Relaxed point defects in Ca2AgSb (Fm-3m)

Each is one defect in a periodic cell, named by the atoms that it adds and removes. Nearby atoms may have rearranged, and its site needn't be the most stable one. Unless it was free, the lattice is the bulk crystal's, which may come from another functional.

One Ag vacancy (Ag11Ca24Sb12), relaxed in r2SCAN+rVV10:
47
Lattice="7.4762 0 7.4762 0 -7.4762 -7.4762 0 0 -22.4285" pbc="T T T"
Sb 0.001 -7.475 -26.23
Ca 1.855 -5.621 -24.283
Sb 3.802 -7.475 -22.43
Sb 0.001 -3.674 -22.43
Ca 1.864 -5.612 -20.58
Ca 5.581 -5.578 -20.533
Ca 1.898 -1.895 -20.533
Ag 3.737 -7.473 -18.689
Ag 0.004 -3.74 -18.689
Sb 3.731 -3.745 -18.684
Ca 5.581 -1.895 -16.85
Ca 1.879 -5.597 -16.832
Ca 5.628 -5.612 -16.817
Ca 1.864 -1.848 -16.817
Ag 0.021 -7.455 -14.974
Sb 0 -3.738 -14.952
Ag 3.737 -3.74 -14.956
Ca 1.867 -5.609 -13.072
Ca 5.609 -5.596 -13.085
Ca 1.88 -1.867 -13.085
Ca 5.585 -1.891 -13.061
Sb 3.738 -3.738 -11.214
Sb 0 0 -11.214
Ca 1.891 -5.585 -9.367
Ca 5.609 -1.867 -9.356
Ca 5.596 -5.609 -9.343
Ca 1.867 -1.88 -9.343
Ag 3.74 -3.737 -7.473
Sb 3.738 0 -7.476
Ag 7.455 -0.021 -7.455
Ca 1.895 -5.581 -5.578
Ca 5.612 -5.628 -5.612
Ca 1.848 -1.864 -5.612
Ca 5.597 -1.879 -5.597
Ag 0 -3.738 -3.738
Sb 3.745 -3.731 -3.745
Ag 7.473 -3.737 -3.74
Ag 3.74 -0.004 -3.74
Ca 5.578 -5.581 -1.895
Ca 1.895 -1.898 -1.895
Ca 5.612 -1.864 -1.848
Sb 7.475 -3.802 0.001
Ag 3.738 -3.738 0
Sb 3.674 -0.001 0.001
Ca 5.621 -1.855 1.855
Ag 3.738 0 3.738
Sb 7.475 -0.001 3.802
